Relaxed structures from a DFT study of antisite disorder in RhAl (Pm-3m); long-range order parameter 0.91, where 1 is ordered and 0 random

They can include metastable forms, forms that only their symmetry keeps from distorting, and reference structures, such as a clean host or a free molecule. Many lattices were held, and may come from another functional. Learned potentials proposed many of the starting structures, and made any amorphous part.

A periodic cell (106 Al and 106 Rh atoms), relaxed in PBEsol with the lattice free:
212
Lattice="0.0081 -11.9891 5.9655 2.9887 -5.9894 -11.9168 14.8784 2.9806 2.9698" pbc="T T T"
Al 4.549 -7.461 -10.402
Al 10.402 -4.498 -10.408
Rh 2.868 -9.001 -9.029
Rh 11.876 -6.001 -8.967
Rh 2.993 -11.981 -8.926
Rh 5.963 -8.995 -8.944
Rh 3.062 -6.016 -8.876
Rh 5.974 -5.982 -8.864
Rh 8.917 -5.968 -8.925
Al 4.465 -10.478 -7.456
Al 4.433 -7.581 -7.497
Al 7.496 -7.541 -7.481
Al 10.464 -7.509 -7.514
Al 13.321 -4.588 -7.516
Al 10.396 -4.5 -7.466
Al 4.445 -4.426 -7.479
Al 7.487 -4.441 -7.493
Al 16.396 -4.258 -7.494
Al 4.481 -13.496 -7.441
Al 7.443 -10.5 -7.422
Al 10.452 -10.475 -7.428
Rh 13.648 -7.24 -7.227
Rh 3.023 -14.951 -5.969
Rh 5.971 -14.979 -5.95
Rh 5.963 -11.993 -5.95
Rh 11.92 -11.986 -5.951
Rh 5.947 -8.971 -5.958
Rh 11.906 -9.002 -5.953
Al 5.955 -6.002 -5.951
Rh 8.813 -5.997 -5.953
Rh 5.957 -3.017 -5.956
Rh 8.921 -2.982 -5.974
Rh 11.876 -2.999 -5.981
Rh 3.003 -11.986 -5.936
Rh 8.939 -11.978 -5.948
Rh 14.92 -9.152 -5.899
Rh 2.984 -9.007 -5.943
Rh 8.927 -9.005 -5.931
Rh 3.092 -5.975 -5.917
Rh 11.752 -5.967 -5.932
Al 15.01 -5.857 -5.905
Rh 14.818 -3.169 -5.926
Rh 2.983 -2.995 -5.942
Al 13.382 -7.525 -4.556
Al 16.361 -1.524 -4.562
Al 4.423 -16.481 -4.46
Al 7.449 -16.47 -4.459
Al 4.483 -13.486 -4.461
Al 7.457 -13.482 -4.474
Al 10.438 -13.476 -4.475
Al 13.395 -13.487 -4.483
Al 4.472 -10.491 -4.46
Al 7.453 -10.493 -4.468
Al 10.44 -10.491 -4.469
Al 13.385 -10.52 -4.462
Al 16.395 -10.539 -4.454
Al 10.41 -7.523 -4.485
Al 1.493 -4.491 -4.48
Al 10.383 -4.495 -4.476
Al 13.382 -1.515 -4.481
Al 4.426 -7.567 -4.421
Al 7.485 -7.563 -4.433
Al 16.418 -7.583 -4.435
Al 13.285 -4.473 -4.424
Al 4.465 -4.415 -4.405
Al 7.472 -4.439 -4.434
Al 16.478 -4.41 -4.366
Al 10.412 -1.49 -4.425
Rh 5.967 -6.005 -3.055
Rh 14.899 -6.008 -3.092
Rh 5.972 -14.971 -2.981
Rh 8.944 -14.95 -2.991
Rh 11.895 -14.972 -2.979
Rh 14.817 -15.017 -3.021
Rh 3.006 -14.93 -2.95
Rh 2.99 -11.982 -2.976
Rh 5.977 -11.998 -2.986
Rh 8.939 -11.988 -2.983
Rh 11.903 -12.003 -2.973
Rh 14.85 -11.98 -2.997
Rh 5.958 -9.006 -2.971
Rh 8.945 -9.019 -2.963
Rh 11.914 -9.001 -2.985
Rh 14.891 -9.003 -2.975
Rh 8.948 -6.052 -3.006
Rh 2.983 -6.008 -2.994
Rh 11.908 -6.04 -2.994
Rh 2.983 -2.975 -2.958
Rh 8.925 -3.029 -3.005
Rh 11.89 -3.016 -2.995
Rh 14.886 -2.997 -2.977
Rh 2.976 -9.002 -2.89
Rh 5.972 -2.976 -2.854
Al 7.522 -4.596 -1.563
Al 4.475 -13.481 -1.473
Al 7.453 -13.483 -1.485
Al 10.43 -13.487 -1.484
Al 13.463 -13.516 -1.469
Rh 16.375 -13.539 -1.476
Al 16.369 -10.551 -1.498
Al 1.448 -10.54 -1.521
Al 4.515 -10.543 -1.522
Al 7.448 -10.504 -1.482
Al 10.431 -10.511 -1.487
Al 13.397 -10.513 -1.503
Al 7.43 -7.514 -1.481
Al 13.421 -7.501 -1.522
Al 16.372 -7.507 -1.493
Al 1.442 -7.44 -1.516
Al 4.531 -7.435 -1.512
Al 4.42 -4.563 -1.533
Al 1.534 -4.498 -1.492
Al 10.456 -4.53 -1.532
Al 13.414 -4.519 -1.521
Al 16.369 -4.522 -1.507
Al 1.534 -1.486 -1.502
Al 13.327 -1.506 -1.501
Al 4.442 -1.407 -1.515
Al 10.433 -7.517 -1.426
Al 7.627 -1.455 -1.399
Rh 10.366 -1.481 -1.404
Al 5.959 -3.072 -0.076
Rh 0.073 -0.056 -0.057
Rh 5.965 -12.001 0.003
Rh 8.935 -12.002 -0.009
Rh 11.904 -12.014 -0.008
Rh 14.86 -11.966 0.022
Rh 2.993 -11.948 0.007
Al 2.99 -8.978 -0.005
Rh 5.897 -8.995 0.001
Rh 8.902 -9.039 -0.03
Rh 11.956 -9.042 -0.047
Rh 14.891 -9.003 -0.015
Rh 8.889 -6.059 -0.033
Rh 2.982 -6.032 0.009
Rh 11.977 -6.007 -0.041
Rh 14.902 -6.006 -0.017
Rh 5.964 -5.916 0.017
Rh 9.009 -3.238 -0.029
Rh 11.943 -3.087 -0.02
Rh 3.075 -2.974 0.016
Rh 14.902 -3.002 -0.029
Rh 2.986 0.022 0
Rh 14.904 -0.02 0.03
Rh 5.914 0.132 -0.05
Rh 11.953 0.054 -0.013
Rh 8.9 0.177 0.022
Rh 7.302 -1.68 1.257
Al 13.336 -1.584 1.391
Al 10.329 -1.513 1.407
Al 13.368 1.569 1.408
Al 1.496 -13.496 1.49
Al 4.492 -13.492 1.5
Al 7.449 -13.496 1.51
Al 1.457 -10.523 1.518
Al 4.526 -10.532 1.528
Al 7.443 -10.486 1.478
Al 13.401 -10.509 1.487
Al 16.38 -10.502 1.495
Al 10.431 -10.428 1.481
Al 7.502 -7.499 1.493
Rh 10.441 -7.513 1.489
Al 13.343 -7.515 1.487
Al 1.44 -7.45 1.52
Al 4.532 -7.438 1.523
Al 10.442 -4.619 1.497
Al 1.53 -4.507 1.513
Al 13.413 -4.514 1.499
Al 4.543 -1.453 1.511
Al 10.405 1.491 1.487
Al 4.438 -4.541 1.554
Al 7.511 -4.469 1.572
Rh 8.917 -11.948 2.93
Rh 2.987 -8.985 2.914
Rh 11.905 -3.024 2.936
Rh 12.058 0.007 2.855
Rh 2.982 -11.969 2.958
Rh 5.977 -11.994 2.988
Rh 11.931 -11.98 2.95
Rh 14.908 -12.022 2.973
Rh 5.952 -8.979 2.975
Rh 8.897 -9.016 3.005
Rh 11.958 -9.037 3.011
Rh 14.901 -9.02 2.971
Rh 2.97 -6.015 3.007
Rh 5.964 -6 3.008
Rh 8.915 -5.993 3.031
Rh 11.959 -5.997 3.016
Rh 14.948 -6.024 2.971
Rh 8.983 -2.996 3.005
Rh 14.888 -2.948 2.971
Al 14.767 -0.028 3.004
Rh 5.933 -3.065 3.055
Al 10.428 -7.507 4.409
Al 1.514 -10.473 4.466
Al 4.458 -10.452 4.457
Al 7.44 -10.453 4.468
Al 10.429 -10.54 4.456
Al 13.421 -10.518 4.461
Al 4.463 -7.499 4.476
Al 7.445 -7.489 4.481
Al 13.407 -7.512 4.473
Al 10.427 -4.472 4.467
Al 13.403 -4.527 4.451
Al 13.255 -1.636 4.498
Rh 11.9 -8.982 5.94
Rh 14.892 -9.006 5.945
Rh 5.95 -8.94 5.959
Rh 8.934 -8.942 5.96
Rh 11.919 -6.054 5.962
Rh 14.891 -6.021 5.952
Al 13.393 -7.512 7.524

A periodic cell (106 Al and 106 Rh atoms), relaxed in PBEsol with the lattice free:
212
Lattice="-2.9941 11.9444 5.9612 2.9972 -5.9682 11.9159 14.9423 2.9756 0.0067" pbc="T T T"
Al 4.473 1.5 1.448
Al 1.509 1.519 1.517
Al 7.477 1.485 1.495
Al 10.402 1.541 1.467
Al 7.493 4.468 1.478
Al 10.446 4.479 1.497
Al 13.456 4.48 1.512
Rh 2.985 -0.001 2.988
Rh 5.956 -0.013 2.974
Rh 11.968 2.929 2.987
Rh -0.003 3.037 2.981
Rh 5.991 2.958 2.976
Rh 8.973 2.98 3.022
Rh 14.951 2.972 2.997
Rh 3.005 3.086 2.985
Rh 6.058 5.888 3.045
Al 0.032 5.984 3.006
Rh 9.003 5.963 2.986
Rh 11.978 5.963 2.983
Al 2.955 5.871 3.09
Al 7.44 1.437 4.421
Al 4.493 1.48 4.45
Al 10.503 4.495 4.437
Al 4.527 7.528 4.399
Al 1.502 -1.503 4.46
Al 4.481 -1.499 4.463
Al 1.504 1.494 4.453
Al 10.465 1.475 4.468
Al 13.491 1.533 4.522
Al 4.602 4.38 4.546
Al 13.447 4.445 4.47
Al 7.479 4.489 4.456
Al 13.395 7.4 4.507
Al -1.556 7.529 4.499
Al 7.495 7.46 4.476
Al 10.447 7.471 4.471
Al 1.501 7.613 4.523
Al 7.488 10.451 4.481
Al 10.434 10.509 4.48
Al 1.475 4.348 4.673
Rh -0.054 6.015 5.816
Rh 3.057 6.008 5.77
Rh 2.991 -0.008 5.948
Rh 5.984 -0.01 5.944
Rh 11.972 -0.013 5.923
Rh 8.961 0.044 5.96
Rh 14.95 -0.006 5.966
Rh -0.073 2.913 5.955
Rh 3.069 2.915 5.953
Rh 6.09 2.958 5.985
Al 8.941 2.977 6.022
Rh 11.907 2.974 5.964
Rh 14.966 2.973 5.98
Rh 8.971 5.921 5.973
Rh 11.929 5.948 5.976
Rh 5.991 5.976 5.974
Rh 5.976 8.943 5.964
Rh 8.967 8.944 5.966
Rh 11.948 8.916 5.95
Rh -0.001 8.979 5.979
Rh 2.998 8.981 5.984
Rh -0.019 11.933 5.997
Rh 3.006 11.943 5.994
Rh 5.984 11.949 5.965
Rh 11.972 11.896 6.033
Rh 8.945 11.904 6.128
Al 10.518 13.514 7.331
Al 7.473 -1.569 7.448
Al 1.498 -1.487 7.444
Al 4.451 -1.476 7.425
Al 10.488 -1.478 7.431
Al 4.504 1.48 7.448
Al 13.449 1.492 7.448
Al 1.501 1.554 7.447
Rh 1.512 4.536 7.392
Al 4.409 4.506 7.446
Al 1.506 7.359 7.424
Al 4.469 7.46 7.442
Al 13.529 7.474 7.444
Al 7.414 10.391 7.432
Al 10.52 10.354 7.422
Al 7.426 1.417 7.514
Al 10.517 1.435 7.489
Al 13.428 4.445 7.464
Al 7.41 4.54 7.508
Al 10.505 4.505 7.507
Al -1.479 7.457 7.46
Al 7.476 7.464 7.453
Al 10.459 7.454 7.454
Al 1.49 10.444 7.452
Al -1.495 10.453 7.466
Al 4.481 10.457 7.459
Rh 2.947 -2.974 8.933
Rh 5.851 -2.889 8.926
Rh 9.098 -2.912 8.919
Rh 2.969 0.009 8.922
Rh 5.954 0.002 8.902
Rh 8.957 0.001 8.921
Rh 14.948 -0.007 8.931
Rh 3.017 2.968 8.947
Rh 5.979 2.999 8.932
Rh 8.956 2.982 8.876
Rh 14.949 2.978 8.938
Rh 5.967 5.994 8.949
Rh 8.958 5.98 8.94
Rh 11.955 5.979 8.948
Rh 14.931 5.955 8.948
Rh 5.966 8.949 8.938
Rh 11.959 8.933 8.945
Rh 0.004 8.954 8.937
Rh 2.984 8.957 8.931
Rh 6.001 11.933 8.943
Al 9.018 11.931 8.887
Rh 11.975 -0.007 8.957
Rh 11.954 2.972 8.998
Rh -0.03 6.005 8.984
Rh 3.03 6.016 8.988
Rh 8.968 8.986 8.953
Rh 11.885 11.933 8.96
Al 4.548 -4.466 10.413
Al 7.484 -1.576 10.391
Al 16.438 -1.558 10.424
Al 1.499 -1.481 10.424
Al 4.433 -1.481 10.416
Al 10.48 -1.477 10.444
Al 13.447 -1.495 10.435
Al 1.5 1.5 10.43
Al 4.481 1.498 10.417
Al 10.396 1.453 10.381
Al 13.501 1.456 10.391
Al 1.502 4.483 10.371
Al 4.488 4.486 10.441
Al 7.479 4.471 10.439
Al 10.405 4.5 10.403
Al 13.48 4.505 10.396
Al 1.489 7.468 10.435
Al 7.469 7.467 10.428
Al 10.463 7.455 10.438
Al 13.447 7.461 10.447
Al 4.477 10.442 10.425
Al 13.439 10.453 10.432
Al 7.467 1.503 10.473
Al 4.473 7.465 10.513
Al 7.431 10.418 10.466
Al 10.504 10.395 10.476
Rh 5.952 -0.05 11.776
Rh 3.043 -5.891 11.934
Rh 2.968 -2.98 11.901
Rh 5.981 -2.984 11.934
Rh 8.999 -2.981 11.938
Rh 11.957 -2.985 11.901
Rh 8.98 -0.005 11.885
Rh 14.942 -0.002 11.91
Rh 11.966 0.072 11.926
Al 11.928 2.947 11.935
Rh 2.991 2.983 11.919
Rh 5.977 3.024 11.89
Rh 9.027 2.981 11.931
Rh 14.9 2.982 11.913
Rh 2.945 5.943 11.918
Rh 11.949 5.917 11.904
Rh -0.016 5.974 11.924
Rh 6.012 5.969 11.907
Rh 8.968 5.981 11.921
Rh 14.926 5.977 11.905
Rh 8.976 8.949 11.92
Rh 11.962 8.94 11.925
Rh -0.014 8.956 11.914
Rh 2.956 8.976 11.896
Rh 5.988 8.96 11.907
Rh 14.905 -2.932 11.959
Rh 2.982 0.019 11.958
Al 4.486 -1.541 13.311
Al 7.524 -1.448 13.352
Al 1.462 1.531 13.354
Al 4.604 1.546 13.364
Al 16.409 1.469 13.364
Al 7.493 4.415 13.405
Al 1.47 4.459 13.387
Al 10.408 4.521 13.447
Al 13.49 4.496 13.44
Al 4.481 4.571 13.424
Al 1.531 7.464 13.414
Al 7.455 7.471 13.406
Al 10.463 7.462 13.409
Al 10.457 10.449 13.408
Al 13.453 10.443 13.406
Al 10.341 1.431 13.472
Al 13.504 1.457 13.459
Rh 4.457 7.455 13.549
Al 13.446 7.46 13.466
Rh 7.264 1.291 13.613
Rh 11.963 2.968 14.842
Rh 2.981 2.92 14.884
Rh 8.997 3.019 14.923
Rh 14.995 2.979 14.901
Rh 2.859 5.869 14.905
Rh 11.94 5.929 14.851
Rh 14.964 5.942 14.877
Rh -0.018 6.008 14.874
Rh 6.126 5.964 14.887
Rh 9.003 6.002 14.923
Rh 9 8.966 14.903
Rh 11.93 8.983 14.868
Rh 5.926 3.117 14.953
Rh 4.474 7.465 16.237
Al 1.412 4.471 16.407
Al 7.498 4.498 16.408
Al 4.469 4.595 16.384
Al 10.56 7.449 16.398
Rh 13.428 7.446 16.425
Al 7.447 7.478 16.394

A periodic cell (106 Al and 106 Rh atoms), relaxed in PBEsol with the lattice free:
212
Lattice="-0.0022 -5.9822 11.9286 -8.9395 8.9775 5.9681 -11.9092 -8.9709 -2.9787" pbc="T T T"
Al -13.388 -7.458 -1.498
Al -10.429 -7.477 -1.498
Rh -11.891 -8.968 -0.022
Rh -14.9 -5.955 -0.007
Rh -11.919 -5.973 -0.022
Rh -8.964 -6.041 0.02
Rh -5.947 -2.978 0.02
Rh -8.969 -2.938 0.038
Al -13.443 -4.523 1.447
Al -7.479 -4.523 1.403
Al -13.38 -7.465 1.501
Al -10.436 -7.506 1.491
Al -16.375 -4.462 1.504
Al -10.381 -4.531 1.45
Al -4.454 -4.455 1.494
Al -7.384 -1.479 1.519
Al -1.548 -1.485 1.488
Al -13.436 -1.441 1.458
Al -10.373 -1.427 1.466
Al -4.466 1.473 1.483
Rh -4.506 -1.503 1.641
Rh -11.904 -8.958 2.956
Rh -8.954 -9.011 2.988
Rh -5.949 -6.051 3.028
Rh -14.897 -5.958 2.978
Rh -8.959 -6.03 2.97
Rh -11.933 -5.941 2.969
Rh -6.074 -3.15 2.952
Rh -2.869 -3.067 2.96
Rh -17.86 -2.962 2.994
Rh -14.817 -2.973 2.997
Al -11.903 -2.991 2.984
Rh -9.036 -2.984 3.05
Rh -17.844 -0.015 3.012
Rh -14.887 0.002 2.998
Rh -11.928 -0.013 2.978
Rh -8.938 0.031 2.991
Rh -2.917 0.107 2.997
Rh -6.017 0.177 2.964
Rh -8.943 3.019 3.002
Rh -5.961 3.045 2.994
Al -13.305 -10.443 4.419
Al -7.49 -7.541 4.443
Al -7.492 -4.565 4.357
Al -4.417 -4.377 4.391
Rh -4.538 -1.508 4.364
Al -1.535 -1.481 4.443
Al -7.268 -1.425 4.423
Al -13.395 -7.459 4.469
Al -10.426 -7.529 4.48
Al -10.448 -4.618 4.47
Al -13.445 -4.519 4.532
Al -16.372 -4.438 4.472
Al -19.36 -1.483 4.482
Al -16.367 -1.485 4.487
Al -13.43 -1.45 4.533
Al -10.428 -1.379 4.461
Al -13.394 1.502 4.481
Al -10.424 1.511 4.48
Al -7.446 1.534 4.501
Al -4.477 1.463 4.496
Al -16.372 1.565 4.48
Al -13.464 4.485 4.486
Al -10.44 4.506 4.479
Al -7.445 4.516 4.481
Rh -10.68 -10.723 4.735
Rh -14.794 -9.032 5.894
Rh -11.852 -2.976 5.94
Al -8.957 -3.028 5.854
Rh -2.928 -3.041 5.948
Rh -11.903 5.965 5.94
Rh -8.936 6.011 5.946
Rh -8.911 -8.973 5.969
Rh -11.909 -8.82 6.024
Rh -8.899 -5.957 5.979
Rh -14.907 -5.943 5.985
Rh -11.936 -5.939 5.993
Al -5.935 -5.944 5.965
Rh -6.047 -3.136 5.955
Rh -14.893 -2.97 5.977
Rh -17.864 -2.934 5.955
Rh -17.866 0.003 5.964
Rh -14.897 0.004 5.985
Rh -11.904 0.008 5.984
Rh -8.917 -0.022 5.967
Rh -2.965 0.028 5.962
Rh -14.853 2.943 6.011
Rh -11.905 2.985 5.969
Rh -8.944 3.025 5.952
Rh -5.948 3.04 5.956
Rh -8.932 8.97 5.967
Al -12.026 -12.083 6.075
Rh -5.949 0.069 6.131
Rh -16.626 -7.709 7.226
Al -1.536 -4.564 7.347
Al -4.384 -1.586 7.29
Al -10.395 -10.438 7.397
Al -7.5 -1.565 7.4
Al -7.482 1.592 7.416
Al -10.411 4.48 7.439
Al -7.455 4.535 7.433
Al -13.436 -10.36 7.526
Al -13.484 -7.465 7.463
Al -7.484 -7.52 7.492
Al -4.429 -7.523 7.496
Al -10.42 -7.45 7.463
Al -16.394 -4.503 7.474
Al -13.407 -4.469 7.469
Al -10.457 -4.517 7.505
Al -4.421 -4.411 7.53
Al -19.37 -1.495 7.484
Al -16.396 -1.493 7.465
Al -13.394 -1.505 7.459
Al -10.43 -1.465 7.496
Al -16.399 1.465 7.483
Al -13.4 1.486 7.469
Al -10.406 1.494 7.463
Al -4.422 1.565 7.513
Al -7.458 -4.472 7.557
Al -5.986 -0.112 8.815
Rh -11.922 -11.96 8.852
Rh -8.975 -11.996 8.931
Rh -8.98 -8.946 8.941
Rh -5.911 -8.942 8.929
Rh -5.946 -5.982 8.903
Rh -2.984 -5.989 8.937
Rh -17.851 -2.981 8.932
Rh -14.883 -2.982 8.946
Rh -11.91 2.952 8.944
Rh -8.93 2.986 8.94
Rh -5.995 3.138 8.897
Rh -8.917 5.992 8.891
Rh -14.906 -8.955 9.004
Rh -11.912 -8.958 8.971
Rh -17.874 -5.959 8.972
Rh -14.902 -5.981 8.95
Rh -11.925 -5.981 8.967
Rh -8.933 -5.973 8.969
Rh -11.911 -2.984 8.969
Rh -8.959 -2.985 8.96
Rh -2.845 -2.989 8.959
Rh -5.939 -2.87 8.962
Rh -14.894 -0.03 8.953
Rh -11.901 -0.015 8.951
Rh -8.842 0.006 8.962
Al -13.387 -10.451 10.439
Al -10.374 -10.466 10.438
Rh -7.439 -10.471 10.447
Al -16.396 -7.46 10.411
Al -13.405 -7.477 10.445
Al -7.439 -7.528 10.444
Al -16.366 -4.479 10.428
Al -13.417 -4.489 10.429
Al -7.422 -4.474 10.436
Al -4.477 -4.461 10.423
Al -19.318 -4.416 10.405
Al -13.382 1.434 10.393
Al -10.407 1.492 10.437
Al -10.413 4.438 10.406
Al -7.436 4.51 10.418
Al -10.433 -7.47 10.454
Al -4.474 -7.474 10.495
Al -1.585 -4.574 10.534
Al -10.427 -4.483 10.453
Al -16.421 -1.505 10.459
Al -13.41 -1.502 10.452
Al -10.416 -1.478 10.451
Al -7.49 -1.526 10.526
Al -4.424 -1.433 10.472
Al -7.361 1.517 10.457
Rh -8.969 5.926 11.783
Rh -17.858 -5.982 11.941
Rh -14.898 -5.977 11.927
Rh -11.918 -5.965 11.931
Rh -8.925 -5.952 11.925
Rh -3 -5.983 11.927
Rh -5.976 -5.941 11.903
Rh -14.843 -2.994 11.926
Rh -11.898 -2.984 11.938
Rh -5.949 -2.974 11.933
Rh -2.989 -2.974 11.94
Rh -14.887 0.037 11.931
Rh -11.909 0.002 11.927
Rh -8.944 0.012 11.947
Rh -12.018 2.967 11.909
Rh -8.926 2.972 11.917
Rh -14.894 -8.956 11.951
Rh -11.92 -8.964 11.996
Rh -17.731 -3.039 11.982
Rh -8.951 -2.988 11.961
Rh -6.009 -0.038 12.074
Al -16.375 -7.471 13.433
Al -16.35 -4.495 13.445
Al -13.396 -4.477 13.418
Al -10.429 -4.478 13.44
Al -7.462 -4.442 13.409
Al -13.398 -1.49 13.419
Al -10.427 -1.482 13.432
Al -10.425 1.513 13.417
Al -7.454 1.526 13.448
Al -19.274 -4.545 13.472
Al -16.366 -1.491 13.5
Al -7.463 -1.492 13.462
Al -4.475 -1.487 13.454
Rh -14.846 -3.019 14.885
Rh -11.905 -2.976 14.919
Rh -11.899 0.003 14.915
Rh -8.944 0.03 14.918
Rh -8.941 3.098 14.911
Rh -5.963 0.023 14.963
Al -10.432 1.509 16.4
Al -7.449 1.516 16.401
